Relaxed structures from a DFT study of a free-standing (100) film of 8 cation layers cut from tetragonal (P42/nmc) HfO2; indexed on a 3.6 × 3.6 × 5.2 Å cell, with 3 × (O added as a peroxide) on each face per 37 Å² cell

They can include metastable forms, forms that only their symmetry keeps from distorting, and reference structures, such as a clean host or a free molecule. Many lattices were held, and may come from another functional. Learned potentials proposed many of the starting structures, and made any amorphous part.

A film (16 Hf and 38 O atoms), relaxed in r2SCAN+rVV10:
54
Lattice="5.1571 0 0 0 7.1306 0 0 0 29.7" pbc="T T F"
O 1.278 2.489 7.01
O 1.399 6.003 7.307
O 3.917 4.498 7.507
O 1.116 1.62 8.199
Hf 2.445 3.408 8.381
O 3.992 5.652 8.391
O 3.653 1.698 8.478
Hf 2.473 0.015 8.572
O 1.385 5.222 8.56
Hf 4.956 1.8 10.013
O 1.115 3.417 10.136
O 1.101 0.154 10.169
O 3.714 3.675 10.168
Hf 5.095 5.33 10.232
O 3.694 7.013 10.283
O 1.525 5.335 11.791
O 4.133 1.786 11.904
Hf 2.548 0.023 12.032
Hf 2.612 3.575 11.954
O 4.097 5.324 12.073
O 1.59 1.82 12.209
Hf 0 1.819 13.748
O 3.616 3.49 13.741
O 1.036 7.051 13.687
O 3.652 0.068 13.807
Hf 5.105 5.32 13.847
O 1.07 3.641 13.862
Hf 2.546 0.021 15.503
O 1.456 1.704 15.482
O 4.046 1.926 15.6
Hf 2.536 3.558 15.594
O 4.021 5.206 15.567
O 1.458 5.452 15.637
O 0.94 3.544 17.02
O 3.692 7.114 17.194
Hf 5.104 1.815 17.364
Hf 5.154 5.331 17.367
O 1.069 0.045 17.472
O 3.642 3.585 17.58
O 1.474 1.996 19.024
O 1.478 5.188 18.97
Hf 2.556 7.125 18.953
O 4.081 1.471 19.297
O 4.065 5.674 19.306
Hf 2.737 3.627 19.422
O 4.718 3.613 20.407
O 1.539 0.01 20.721
Hf 0.349 1.69 20.832
Hf 0.248 5.529 20.986
O 2.145 2.877 21.323
O 2.129 4.357 21.346
O 4.297 0.132 21.587
O 4.783 3.445 21.882
O 4.936 6.485 22.69

A film (16 Hf and 38 O atoms), relaxed in r2SCAN+rVV10:
54
Lattice="5.1571 0 0 0 7.1306 0 0 0 29.1" pbc="T T F"
O 1.198 2.494 6.991
O 1.315 6.037 7.258
O 3.835 4.508 7.476
O 1.037 1.638 8.189
O 3.575 1.7 8.439
Hf 2.366 3.421 8.362
O 3.898 5.656 8.37
Hf 2.384 0.027 8.546
O 1.293 5.229 8.491
Hf 4.873 1.809 9.979
O 0.991 0.13 10.12
O 1.011 3.459 10.104
O 3.609 3.665 10.136
Hf 5.019 5.329 10.176
O 3.6 7.033 10.264
O 1.446 5.35 11.815
O 4.083 1.821 11.89
Hf 2.484 0.02 12.02
Hf 2.552 3.584 11.963
O 4.034 5.291 12.02
O 1.542 1.817 12.115
O 3.574 0.021 13.745
Hf 5.136 1.816 13.676
Hf 5.1 5.361 13.749
O 0.975 7.107 13.674
O 3.579 3.502 13.761
O 1.014 3.632 13.78
O 4.139 1.721 15.527
O 1.539 1.761 15.511
O 4.091 5.332 15.536
Hf 2.641 0.048 15.584
Hf 2.528 3.603 15.563
O 1.537 5.452 15.553
O 0.967 3.622 17.1
Hf 0.022 1.865 17.264
O 3.557 3.474 17.324
Hf 0.06 5.422 17.26
O 1.111 0.069 17.445
O 3.693 7.068 17.37
Hf 2.58 0.193 19.137
O 4.138 1.783 19.133
O 1.554 1.997 19.051
O 4.473 5.056 19.124
O 1.846 5.382 19.16
Hf 2.91 3.653 19.292
O 4.039 0.038 20.72
Hf 0.196 1.751 20.784
O 1.401 0.134 20.871
Hf 0.387 5.431 20.873
O 1.553 3.415 20.984
O 4.168 3.657 21.006
O 4.089 6.368 21.956
O 4.102 2.653 22.077
O 1.561 4.36 22.109

A film (16 Hf and 38 O atoms), relaxed in r2SCAN+rVV10:
54
Lattice="5.1571 0 0 0 7.1306 0 0 0 30.5" pbc="T T F"
O 2.431 2.33 7.017
O 3.453 6.081 7.21
O 3.713 2.378 7.788
O 0.861 5.042 8.098
Hf 2.747 0.545 8.28
O 0.962 6.452 8.496
O 3.423 5.515 8.585
Hf 2.32 3.677 8.745
O 1.472 1.865 9.305
O 4.042 0.582 9.775
Hf 4.973 5.69 10.109
O 3.827 3.526 10.284
O 1.246 4.162 10.538
Hf 0.074 1.953 10.737
O 0.895 7.092 11.21
O 3.523 5.764 11.564
Hf 2.709 3.831 12.121
O 3.787 1.662 12.327
O 1.274 2.247 12.427
Hf 2.389 0.048 12.572
O 1.627 5.225 13.162
O 4.192 3.909 13.504
Hf 4.972 1.921 14.063
O 3.873 6.879 14.22
O 1.244 0.356 14.339
Hf 0.136 5.322 14.531
O 0.925 3.336 15.065
O 3.503 2.015 15.435
Hf 2.713 0.029 15.969
O 3.823 4.994 16.161
O 1.294 5.603 16.281
Hf 2.393 3.43 16.438
O 1.613 1.443 16.996
O 4.204 0.126 17.338
Hf 4.966 5.303 17.929
O 3.852 3.104 18.074
O 1.206 3.688 18.172
Hf 0.129 1.52 18.378
O 0.942 6.718 18.935
O 3.471 5.39 19.289
Hf 2.65 3.398 19.762
O 3.823 1.189 19.961
O 1.246 1.827 20.216
Hf 2.393 6.791 20.392
O 1.46 4.769 20.725
O 4.049 3.486 21.194
Hf 4.897 1.674 21.755
O 0.84 6.966 21.914
O 3.537 6.028 22.005
Hf 0.166 4.806 22.221
O 3.435 0.308 22.4
O 1.132 2.973 22.713
O 0.869 6.402 23.29
O 5.006 3.02 23.483
